Relaxed structures: Ia-3 Gd2O3(110) on I-42d CuBSe2(101)

1 cell of Gd2O3(110) on 3 of CuBSe2(101), with [1-1-1] along [1-3-1]; the film is strained by +4.4% and +2.6% in the plane and −2.2% along its normal. The learned potential PET-MAD placed the film on the substrate, for up to three pairs of terminations. DFT then relaxed up to 6 Å on each side of the interface, with the rest of the substrate held and the rest of the film rigid, and the same atoms of each slab alone.

The interface (24 B, 24 Cu, 40 Gd, 60 O and 48 Se atoms), relaxed in r2SCAN+rVV10:
196
Lattice="7.91 5.4954 0 -7.91 5.4954 0 0 0 50.4" pbc="T T F"
Se -3.314 2.655 7.426
Se 1.959 2.655 7.426
Se -0.678 8.151 7.426
Cu 0.083 1.523 7.695
Cu -2.554 7.018 7.695
Cu 2.72 7.018 7.695
Cu -5.023 3.924 8.477
Cu 0.25 3.924 8.477
Cu 5.524 3.924 8.477
Se -4.029 6.006 9.027
Se 1.244 6.006 9.027
Se 6.517 6.006 9.027
B -2.696 2.156 9.326
B 2.577 2.156 9.326
B -0.06 7.652 9.326
Se -1.565 3.82 9.955
Se 3.709 3.82 9.955
Se 1.072 9.315 9.955
B 0.003 0.025 10.524
B -2.634 5.52 10.524
B 2.639 5.52 10.524
Se 1.303 1.599 10.891
Se -1.333 7.095 10.891
Se 3.94 7.095 10.891
Cu -0.002 3.41 11.68
Cu -2.639 8.906 11.68
Cu 2.634 8.906 11.68
Se -3.711 5.089 12.255
Se 1.562 5.089 12.255
Se 6.835 5.089 12.255
Cu -5.273 6.781 12.83
Cu 0 6.781 12.83
Cu 5.273 6.781 12.83
Se -1.318 3.092 13.622
Se 3.955 3.092 13.622
Se 1.318 8.588 13.622
B -2.637 4.666 13.987
B 2.637 4.666 13.987
B 0 10.161 13.987
Se 1.075 0.86 14.565
Se -1.562 6.356 14.565
Se 3.712 6.356 14.565
B 0 2.55 15.143
B -2.637 8.046 15.143
B 2.637 8.046 15.143
Se -3.955 4.124 15.508
Se 1.318 4.124 15.508
Se -1.318 9.619 15.508
Cu -5.273 5.931 16.3
Cu 0 5.931 16.3
Cu 5.273 5.931 16.3
Se -1.075 2.125 16.879
Se -3.712 7.621 16.879
Se 1.562 7.621 16.879
Cu -2.637 3.815 17.457
Cu 2.637 3.815 17.457
Cu 0 9.311 17.457
Se -6.592 5.622 18.249
Se -1.318 5.622 18.249
Se 3.955 5.622 18.249
B 0 1.7 18.614
B -2.637 7.196 18.614
B 2.637 7.196 18.614
Se -4.198 3.39 19.192
Se 1.075 3.39 19.192
Se -1.562 8.886 19.192
B -5.307 5.073 19.766
B 0.003 5.091 19.757
B 5.276 5.091 19.77
Se -1.318 1.161 20.141
Se -3.989 6.647 20.119
Se 1.337 6.665 20.143
Cu -2.652 2.96 20.931
Cu 2.671 2.987 20.907
Cu -0.044 8.412 21.072
Se -6.411 4.693 21.485
Se -1.099 4.686 21.451
Se 4.21 4.669 21.486
Cu -2.82 6.192 22.098
Cu 2.836 6.455 22.051
Cu -0.091 0.872 22.167
Se 1.286 2.701 22.784
Se -1.552 8.013 22.818
Se -3.897 2.856 22.948
B 0.084 4.329 23.075
B -5.331 4.311 23.222
B 5.289 4.261 23.251
B 0.252 7.775 23.455
Se 1.163 6.005 23.684
Se 6.245 5.914 23.855
Se -4.357 5.957 23.87
B 2.349 2.412 24.535
Se 1.172 9.102 24.603
B -2.798 3.127 24.666
Se 3.972 3.71 24.731
Se -0.997 3.949 24.774
O 1.786 2.208 25.748
O -3.249 2.867 25.869
Gd 3.999 6.197 26.33
Gd -0.062 0.666 26.38
Gd -0.098 6.382 26.562
O -2.154 7.047 26.708
Gd -4.246 6.35 26.765
O 2.017 5.424 26.86
O -6.223 5.177 27.029
O 5.878 5.266 27.062
Gd 1.551 3.649 28.024
O 0.141 7.975 28.105
O -0.167 2.022 28.175
O -0.456 4.94 28.246
O 3.8 7.455 28.169
Gd -2.098 8.745 28.19
Gd -2.176 3.283 28.262
O -3.74 4.89 28.429
O -4.398 7.92 28.365
Gd 2.146 9.101 28.507
O 1.992 4.821 29.897
O 5.677 4.927 29.885
Gd 0.136 6.402 29.928
O -6.23 5.301 30.072
Gd 3.825 6.32 30.126
Gd -4.099 6.366 30.15
O -1.975 7.456 30.184
Gd -0.428 0.804 30.294
O -2.252 2.376 30.3
O 1.949 7.765 30.442
Gd -2.415 9.099 31.748
O -3.834 4.795 31.808
O -0.202 5.232 31.81
O -4.421 7.772 31.924
O 0.171 2.269 32.017
Gd 1.832 3.93 31.97
Gd 1.83 9.478 31.972
O 3.857 5.218 32.13
O -0.409 10.276 32.134
Gd -1.842 3.61 32.191
O 1.7 7.772 33.517
Gd -3.815 6.323 33.602
O -1.967 7.847 33.602
O -2.284 1.941 33.729
Gd -0.154 0.852 33.824
Gd -0.152 6.348 33.824
O -5.927 5.259 33.921
O 1.664 4.85 34.044
Gd 3.511 6.374 34.046
O -2 4.925 34.131
O 0.105 2.421 35.513
O -4.16 7.478 35.519
Gd 1.539 9.086 35.456
O -0.478 10.425 35.632
Gd -2.136 3.22 35.676
O 4.117 4.925 35.725
Gd -2.136 8.766 35.678
O -0.102 7.461 35.838
O 3.533 7.905 35.84
Gd 2.111 3.599 35.9
O -2.266 4.917 37.224
Gd 0.136 0.885 37.305
O -5.914 4.846 37.306
O 1.675 5.264 37.44
Gd -4.11 6.348 37.53
Gd 3.804 6.35 37.531
O -1.975 1.939 37.622
O 1.961 2.284 37.837
Gd -0.445 6.317 37.755
O -2.302 7.85 37.756
Gd -2.412 3.622 39.11
O 4.084 4.771 39.157
O -0.244 10.686 39.162
Gd 1.796 3.992 39.318
O 3.449 7.771 39.289
Gd 1.826 9.411 39.305
O 0.18 7.786 39.359
O -0.4 4.788 39.468
O -4.044 5.244 39.512
Gd -1.816 9.095 39.501
O -1.963 2.256 40.841
O 1.606 2.255 40.848
Gd 4.057 6.26 40.954
O -2.237 7.385 41.064
Gd -0.176 0.81 41.216
O 1.987 5.247 41.232
Gd -0.071 6.324 41.262
O -6.25 4.848 41.364
O 5.878 4.857 41.535
Gd -4.371 6.358 41.475
Gd 1.437 3.454 42.648
O -0.5 4.715 42.637
O 3.73 7.499 42.726
Gd -2.083 3.242 42.779
O 0.104 8.071 42.788
Gd -2.138 8.622 42.781
O 3.602 2.695 42.949
O -3.856 4.768 42.88
Gd 2.232 8.965 42.933
O -0.2 1.98 43.077

The strained slab of Ia-3 Gd2O3(110) alone (40 Gd and 60 O atoms), relaxed in r2SCAN+rVV10:
100
Lattice="7.91 5.4954 0 -7.91 5.4954 0 0 0 30.24" pbc="T T F"
O 1.682 2.277 6.622
O -2.016 2.344 6.695
Gd 4.222 6.376 6.836
O -2.269 7.086 6.913
Gd -0.1 1.001 7.001
O 2.014 5.573 6.99
Gd -0.147 6.431 7.019
O -6.297 5.024 7.214
Gd -4.476 6.487 7.152
O 5.831 5.041 7.262
Gd 1.613 3.738 8.322
O 0.097 7.952 8.503
O -0.428 5.008 8.602
O 3.786 7.547 8.581
Gd -2.139 8.729 8.594
Gd -2.136 3.356 8.681
O 3.546 2.47 8.82
O -3.814 4.961 8.787
O -0.076 2.102 8.881
Gd 2.116 9.196 8.897
O 5.654 4.95 10.244
O 2.006 4.913 10.316
Gd 0.168 6.436 10.366
O -6.238 5.329 10.472
Gd -4.094 6.393 10.559
Gd 3.819 6.385 10.575
O -1.969 7.463 10.623
Gd -0.442 0.861 10.767
O -2.289 2.385 10.772
O 1.928 7.818 10.854
O -3.833 4.829 12.227
O -0.201 5.266 12.23
Gd -2.414 9.133 12.168
O -4.42 7.806 12.344
O 0.171 2.302 12.437
Gd 1.833 3.964 12.39
Gd 1.83 9.512 12.392
Gd -1.841 3.644 12.611
O 3.858 5.252 12.55
O -0.408 10.31 12.554
O 1.701 7.806 13.937
Gd -3.814 6.356 14.022
O -1.966 7.88 14.022
O -2.283 1.975 14.149
Gd -0.154 0.886 14.244
Gd -0.151 6.382 14.244
O -5.926 5.293 14.341
O 1.665 4.883 14.464
Gd 3.511 6.407 14.466
O -1.999 4.959 14.551
O 0.106 2.454 15.933
O -4.159 7.512 15.939
Gd 1.54 9.119 15.876
Gd -2.135 3.254 16.096
O 4.118 4.958 16.145
Gd -2.135 8.799 16.098
O -0.477 10.459 16.052
Gd 2.111 3.633 16.32
O -0.101 7.495 16.258
O 3.534 7.938 16.26
O -2.265 4.951 17.644
Gd 0.136 0.918 17.725
O -5.913 4.879 17.726
O 1.676 5.298 17.86
O -1.974 1.973 18.042
Gd -4.109 6.382 17.95
Gd 3.805 6.384 17.951
Gd -0.444 6.35 18.175
O -2.301 7.884 18.175
O 1.962 2.317 18.256
Gd -2.411 3.656 19.53
O 4.085 4.804 19.577
O -0.243 10.72 19.581
Gd 1.797 4.025 19.738
O 3.45 7.805 19.709
Gd 1.827 9.444 19.725
O 0.18 7.82 19.779
O -0.399 4.822 19.888
O -4.043 5.277 19.932
Gd -1.815 9.129 19.921
O -1.962 2.29 21.261
O 1.607 2.288 21.268
Gd 4.058 6.294 21.374
O -2.236 7.419 21.484
Gd -0.175 0.844 21.636
O 1.988 5.28 21.652
Gd -0.071 6.358 21.682
O -6.249 4.882 21.784
Gd -4.371 6.392 21.895
O 5.879 4.891 21.955
Gd 1.438 3.487 23.068
O -0.499 4.749 23.057
O 3.731 7.533 23.146
Gd -2.083 3.275 23.199
O 0.105 8.105 23.208
Gd -2.137 8.656 23.201
O -3.856 4.802 23.3
O 3.603 2.728 23.369
Gd 2.233 8.999 23.353
O -0.2 2.014 23.497

The interface (24 B, 24 Cu, 40 Gd, 60 O and 48 Se atoms), relaxed in r2SCAN+rVV10:
196
Lattice="7.91 5.4954 0 -7.91 5.4954 0 0 0 50.4" pbc="T T F"
Se -3.991 6.02 7.361
Se 1.282 6.02 7.361
Se 6.555 6.02 7.361
Se -1.547 3.812 8.059
Se 3.727 3.812 8.059
Se 1.09 9.307 8.059
B -2.347 1.992 8.245
B -4.984 7.487 8.245
B 0.29 7.487 8.245
B -2.644 5.412 8.779
B 2.629 5.412 8.779
B -0.008 10.907 8.779
Se 1.237 1.632 9.175
Se -1.399 7.128 9.175
Se 3.874 7.128 9.175
Cu -0.058 3.471 9.907
Cu -2.695 8.966 9.907
Cu 2.579 8.966 9.907
Se -3.705 5.069 10.533
Se 1.568 5.069 10.533
Se 6.841 5.069 10.533
Cu -5.27 6.785 11.066
Cu 0.004 6.785 11.066
Cu 5.277 6.785 11.066
Se -1.321 3.096 11.882
Se 3.953 3.096 11.882
Se 1.316 8.592 11.882
B -2.639 4.658 12.258
B 2.634 4.658 12.258
B -0.002 10.153 12.258
Se 1.075 0.86 12.826
Se -1.562 6.356 12.826
Se 3.712 6.356 12.826
B 0 2.55 13.404
B -2.637 8.046 13.404
B 2.637 8.046 13.404
Se -3.955 4.124 13.769
Se 1.318 4.124 13.769
Se -1.318 9.619 13.769
Cu -5.273 5.931 14.561
Cu 0 5.931 14.561
Cu 5.273 5.931 14.561
Se -1.075 2.125 15.139
Se -3.712 7.621 15.139
Se 1.562 7.621 15.139
Cu -2.637 3.815 15.717
Cu 2.637 3.815 15.717
Cu 0 9.311 15.717
Se -6.592 5.622 16.509
Se -1.318 5.622 16.509
Se 3.955 5.622 16.509
B 0 1.7 16.874
B -2.637 7.196 16.874
B 2.637 7.196 16.874
Se -4.198 3.39 17.452
Se 1.075 3.39 17.452
Se -1.562 8.886 17.452
B -5.273 5.08 18.031
B 0 5.08 18.031
B 5.273 5.08 18.031
Se -1.318 1.158 18.396
Se -3.955 6.654 18.396
Se 1.318 6.654 18.396
Cu -2.637 2.965 19.187
Cu 2.637 2.965 19.187
Cu 0 8.461 19.187
Se -6.384 4.679 19.75
Se -1.06 4.654 19.8
Se 4.179 4.665 19.754
Cu -0.061 0.837 20.398
Cu -2.685 6.287 20.376
Cu 2.529 6.279 20.406
Se 3.862 8.148 21.01
Se 1.306 2.649 21.078
Se -1.35 8.116 21.069
B -5.327 4.202 21.474
B 0.022 4.202 21.549
B 5.247 4.193 21.477
Se -4.26 5.886 22.091
Se 6.244 5.912 22.08
Se 1.097 5.854 22.253
B -2.824 2.117 22.54
B 2.582 2.134 22.603
B -0.098 7.581 22.627
Se -1.361 3.567 23.03
Se 3.898 3.731 22.98
Se 1.228 9.196 22.985
Cu 0.246 0.335 23.389
Cu -2.436 5.593 23.446
Se 4.103 7.264 24.231
Cu 2.443 5.429 24.296
Se 1.777 1.856 24.427
Se -1.064 7.227 24.377
Cu -2.491 9.128 24.737
Cu -0.596 2.351 24.921
Cu 2.584 8.822 24.923
O 6.159 4.382 26.293
O 2.412 5.056 26.254
Gd -4.062 5.94 26.375
O -5.559 4.276 26.524
Gd 0.192 5.574 26.495
O -1.241 1.689 26.602
Gd -7.599 5.51 26.563
Gd 4.577 5.945 26.706
O -2.041 4.968 26.76
O 1.886 1.376 27.226
O 0.21 7.244 27.886
O -3.468 7.283 28.013
Gd 2.498 3.275 28.052
Gd -1.726 3.25 28.19
O 4.126 7.646 28.178
Gd -1.689 8.674 28.243
O 0.417 4.311 28.331
Gd 2.032 8.618 28.484
O 4.406 4.661 28.556
O 0.13 10.079 28.55
O -1.39 1.66 29.94
Gd 0.021 5.97 29.908
O 2.289 2.173 29.991
O -5.262 4.655 30.11
O -1.971 4.667 30.085
Gd -3.631 6.318 30.108
Gd 4.323 6.368 30.127
Gd 0.639 0.527 30.276
O 2.052 7.148 30.265
O -1.576 7.581 30.254
O 4.179 4.671 31.64
Gd -1.337 3.222 31.725
O 0.512 4.746 31.725
Gd 2.327 3.248 31.947
Gd 2.324 8.742 31.947
O 0.195 9.832 31.852
O 4.462 7.654 32.044
O -3.768 7.244 32.167
Gd -1.921 8.769 32.169
O 0.478 1.824 32.254
O -1.682 4.378 33.642
O -5.327 4.815 33.636
Gd 4.018 5.985 33.579
Gd -7.567 5.615 33.799
Gd 0.343 5.665 33.801
O -1.315 7.319 33.848
O 2.001 7.324 33.754
O 2.376 4.361 33.961
O 6.012 4.804 33.963
Gd -3.321 5.994 34.023
O 0.213 1.817 35.347
O 4.474 7.24 35.429
Gd 2.614 8.775 35.428
O -3.756 7.659 35.563
Gd -1.631 3.247 35.653
Gd -1.627 8.745 35.654
O 0.504 9.829 35.745
Gd 2.034 3.216 35.878
O 0.177 4.749 35.879
O -3.47 4.679 35.959
Gd 0.064 0.503 37.284
O -1.356 7.19 37.344
O 2.277 7.627 37.346
O 5.968 4.672 37.46
Gd 4.311 6.325 37.506
Gd -3.602 6.377 37.508
O 2.649 4.664 37.553
O 2.069 1.68 37.67
O -1.574 2.118 37.666
Gd 0.637 6.005 37.727
O -3.697 4.689 39.001
Gd -1.323 8.711 39.087
O 0.533 10.227 39.067
O 0.186 4.326 39.234
Gd 2.317 3.249 39.296
Gd 2.325 8.749 39.279
O -3.444 7.687 39.373
Gd -1.946 3.308 39.486
O 4.131 7.286 39.544
O 0.503 7.303 39.618
O 6.227 4.457 40.926
Gd -3.888 6.064 40.941
O 2.04 1.814 41.041
O 2.594 4.83 41
Gd -7.54 5.7 41.146
O -1.338 1.848 41.22
O -5.543 4.409 41.242
O -1.883 4.811 41.325
Gd 0.368 5.582 41.251
Gd 4.528 6.099 41.508
Gd 2.719 3.355 42.639
O -3.387 7.403 42.576
O 0.294 7.365 42.571
Gd -1.62 3.279 42.77
O 4.127 7.928 42.829
Gd -1.675 8.85 42.779
O 0.492 3.923 42.885
Gd 1.896 8.705 42.936
O 0.246 10.148 43.082
O 4.465 4.621 43.152

The strained slab of Ia-3 Gd2O3(110) alone (40 Gd and 60 O atoms), relaxed in r2SCAN+rVV10:
100
Lattice="7.91 5.4954 0 -7.91 5.4954 0 0 0 30.24" pbc="T T F"
O -1.595 9.873 6.63
Gd -3.999 5.912 6.748
O 2.065 1.713 6.821
O 2.524 5.105 6.774
O -1.88 4.99 6.949
Gd -7.601 5.645 6.926
Gd 0.35 5.562 6.932
O -5.492 4.426 6.999
O -1.278 1.641 7.095
Gd 4.676 5.881 7.078
O 0.259 7.28 8.223
Gd 2.58 3.282 8.282
O -3.464 7.247 8.387
Gd -1.718 3.252 8.501
O 4.141 7.656 8.518
Gd -1.611 8.71 8.54
O 0.457 4.325 8.682
Gd 2.077 8.675 8.812
O 4.508 4.662 8.896
O 0.178 10.173 8.892
O -1.393 1.694 10.307
O 2.248 2.155 10.266
Gd 0.037 6.004 10.273
O -1.961 4.696 10.424
O -5.246 4.675 10.485
Gd -3.619 6.327 10.47
Gd 4.324 6.394 10.466
O 2.061 7.162 10.625
O -1.547 7.605 10.607
Gd 0.616 0.54 10.668
O 4.17 4.688 11.984
Gd -1.345 3.239 12.069
O 0.504 4.763 12.069
O 0.187 9.848 12.196
Gd 2.319 3.264 12.291
Gd 2.316 8.759 12.291
O 4.453 7.671 12.387
O -3.776 7.261 12.511
Gd -1.929 8.785 12.513
O 0.47 1.841 12.598
Gd 4.009 6.002 13.923
O -1.69 4.394 13.986
O -5.335 4.832 13.98
Gd -7.576 5.632 14.143
Gd 0.335 5.681 14.145
O 1.993 7.341 14.098
O -1.323 7.336 14.192
O 2.368 4.377 14.305
O 6.003 4.821 14.307
Gd -3.329 6.011 14.367
O 0.205 1.833 15.691
O 4.466 7.257 15.773
Gd 2.606 8.791 15.772
O -3.764 7.676 15.907
Gd -1.639 3.264 15.997
Gd -1.636 8.761 15.998
O 0.496 9.846 16.089
Gd 2.026 3.232 16.222
O 0.169 4.766 16.222
O -3.479 4.695 16.303
Gd 0.055 0.52 17.628
O -1.364 7.206 17.688
O 2.268 7.644 17.69
O 5.96 4.688 17.804
O 2.641 4.68 17.897
Gd 4.303 6.342 17.85
Gd -3.61 6.394 17.852
O 2.061 1.697 18.014
O -1.582 2.134 18.01
Gd 0.629 6.021 18.071
O -3.705 4.706 19.345
Gd -1.331 8.728 19.431
O 0.524 10.243 19.411
Gd 2.308 3.265 19.64
O 0.178 4.343 19.578
Gd 2.316 8.766 19.623
O -3.452 7.703 19.717
Gd -1.954 3.325 19.83
O 4.123 7.302 19.888
O 0.495 7.319 19.962
O 6.218 4.473 21.27
O 2.586 4.847 21.344
Gd -3.896 6.08 21.285
O 2.031 1.831 21.385
Gd -7.548 5.717 21.49
O -1.346 1.865 21.564
O -5.551 4.425 21.586
Gd 0.36 5.598 21.594
O -1.891 4.827 21.669
Gd 4.519 6.116 21.852
O -3.395 7.419 22.92
O 0.286 7.382 22.915
Gd 2.711 3.371 22.983
Gd -1.629 3.295 23.114
Gd -1.683 8.866 23.123
O 0.483 3.94 23.229
O 4.119 7.944 23.173
Gd 1.888 8.722 23.28
O 0.238 10.164 23.426
O 4.457 4.637 23.496

The interface (24 B, 24 Cu, 40 Gd, 60 O and 48 Se atoms), relaxed in r2SCAN+rVV10:
196
Lattice="7.91 5.4954 0 -7.91 5.4954 0 0 0 50.4" pbc="T T F"
Se -3.991 6.02 7.249
Se 1.282 6.02 7.249
Se 6.555 6.02 7.249
Se -1.547 3.812 7.947
Se 3.727 3.812 7.947
Se 1.09 9.307 7.947
B -2.347 1.992 8.133
B -4.984 7.487 8.133
B 0.29 7.487 8.133
B -2.644 5.412 8.667
B 2.629 5.412 8.667
B -0.008 10.907 8.667
Se 1.237 1.632 9.062
Se -1.399 7.128 9.062
Se 3.874 7.128 9.062
Cu -0.058 3.471 9.795
Cu -2.695 8.966 9.795
Cu 2.579 8.966 9.795
Se -3.705 5.069 10.421
Se 1.568 5.069 10.421
Se 6.841 5.069 10.421
Cu -5.27 6.785 10.954
Cu 0.004 6.785 10.954
Cu 5.277 6.785 10.954
Se -1.321 3.096 11.77
Se 3.953 3.096 11.77
Se 1.316 8.592 11.77
B -2.639 4.658 12.146
B 2.634 4.658 12.146
B -0.002 10.153 12.146
Se 1.075 0.86 12.713
Se -1.562 6.356 12.713
Se 3.712 6.356 12.713
B 0 2.55 13.292
B -2.637 8.046 13.292
B 2.637 8.046 13.292
Se -3.955 4.124 13.657
Se 1.318 4.124 13.657
Se -1.318 9.619 13.657
Cu -5.273 5.931 14.448
Cu 0 5.931 14.448
Cu 5.273 5.931 14.448
Se -1.075 2.125 15.027
Se -3.712 7.621 15.027
Se 1.562 7.621 15.027
Cu -2.637 3.815 15.605
Cu 2.637 3.815 15.605
Cu 0 9.311 15.605
Se -6.592 5.622 16.397
Se -1.318 5.622 16.397
Se 3.955 5.622 16.397
B 0 1.7 16.762
B -2.637 7.196 16.762
B 2.637 7.196 16.762
Se -4.198 3.39 17.34
Se 1.075 3.39 17.34
Se -1.562 8.886 17.34
B -5.273 5.08 17.918
B 0 5.08 17.918
B 5.273 5.08 17.918
Se -1.318 1.158 18.283
Se -3.955 6.654 18.283
Se 1.318 6.654 18.283
Cu -2.637 2.965 19.075
Cu 2.637 2.965 19.075
Cu 0 8.461 19.075
Se -1.096 4.666 19.64
Se 4.173 4.673 19.644
Se -6.358 4.646 19.666
Cu -0.022 0.816 20.248
Cu -2.703 6.309 20.271
Cu 2.552 6.315 20.31
Se 1.294 2.654 20.955
Se -1.362 8.143 20.958
Se 3.929 8.133 20.955
B -5.312 4.181 21.425
B -0.022 4.2 21.354
B 5.248 4.194 21.358
Se -4.25 5.884 22.008
Se 0.942 5.92 22.024
Se 6.33 5.866 21.961
B -2.684 2.072 22.451
B 2.556 2.123 22.506
B -0.15 7.667 22.54
Se -1.356 3.651 22.85
Se 3.945 3.66 22.88
Se 1.353 9.054 22.997
Cu 2.864 5.707 23.245
Cu -7.63 5.608 23.319
Cu -2.551 5.565 23.588
Se 1.617 1.798 24.255
Se 4.394 7.198 24.253
Se -1.094 7.272 24.33
Cu -0.015 3.543 24.72
Cu -2.762 8.652 25.055
Cu -3.484 3.73 25.267
O 0.529 4.297 26.338
O 4.265 4.172 26.353
Gd 5.969 5.776 26.531
O -3.452 4.981 26.584
Gd 2.38 5.645 26.689
Gd -5.651 5.716 26.716
O 0.142 1.089 26.929
Gd -1.173 5.695 26.869
O 4.285 6.936 27.229
O 0.703 6.957 27.168
Gd 0.612 2.902 28.178
O -5.799 4.147 28.256
O 6.336 4.535 28.31
O -5.253 7.091 28.343
Gd 4.378 3.245 28.434
Gd -3.579 3.346 28.433
O -1.89 7.129 28.537
O -1.352 4.146 28.559
O 2.329 4.511 28.58
Gd 0.11 8.42 28.679
O 4.463 7.168 30.043
O 0.218 1.708 30.09
Gd -5.856 5.668 30.11
Gd -1.588 5.709 30.316
Gd 6.3 5.718 30.308
O 0.531 6.764 30.262
O -3.733 4.633 30.381
O 4.505 4.219 30.519
Gd 2.65 5.746 30.512
O 0.283 9.786 30.611
Gd -3.28 2.965 31.931
O -5.493 6.832 31.992
O -1.861 7.269 31.99
O -1.274 4.292 32.106
Gd 0.383 2.639 32.153
O 2.044 4.3 32.199
Gd 0.385 8.082 32.154
O -1.642 1.351 32.313
O 2.624 7.283 32.317
Gd 4.057 2.959 32.374
O 0.515 9.788 33.7
O -3.728 4.217 33.785
Gd -1.88 5.742 33.785
O 4.499 4.628 33.912
Gd -5.543 5.716 34.007
Gd 2.369 5.717 34.007
O 0.232 6.805 34.103
O 0.551 1.719 34.227
Gd 6.614 5.691 34.229
O -3.695 7.139 34.314
Gd 0.676 8.474 35.638
O 2.11 4.148 35.696
O -1.535 4.586 35.702
O 2.692 7.135 35.814
O -1.902 1.644 35.908
Gd -3.559 3.299 35.861
Gd 4.351 3.348 35.858
O -5.593 4.603 36.021
O -1.318 9.655 36.023
Gd 0.104 2.97 36.083
O -3.429 7.147 37.407
Gd 2.079 5.684 37.488
O 0.219 7.219 37.489
O 0.54 1.305 37.623
Gd -1.585 5.716 37.713
Gd 6.321 5.714 37.714
O 4.19 4.63 37.805
O -3.393 4.214 37.938
Gd -5.25 5.748 37.937
O 0.254 4.285 38.019
O -1.869 1.798 39.34
O 2.459 6.873 39.344
Gd -3.283 8.442 39.293
Gd 0.419 2.577 39.5
O -5.875 4.278 39.542
Gd 0.389 8.149 39.488
O -1.234 9.788 39.471
Gd -3.879 2.969 39.684
O -1.651 6.82 39.695
O -5.295 7.276 39.65
O 0.609 4.314 41.031
O 4.178 4.313 41.023
Gd 6.068 5.804 41.137
O -3.458 4.679 41.247
O 0.227 1.322 41.415
Gd -5.624 5.74 41.444
Gd 2.391 5.759 41.399
O 0.555 7.216 41.547
Gd -1.324 5.706 41.658
O 4.247 7.207 41.718
Gd 0.778 3.115 42.83
O -5.195 7.349 42.819
O 6.395 4.565 42.909
Gd 4.298 3.327 42.962
Gd -3.557 3.442 42.964
O 2.111 9.488 42.971
O -1.387 3.874 43.132
O -1.838 7.296 43.063
Gd -0.017 8.595 43.116
O 2.415 4.588 43.26
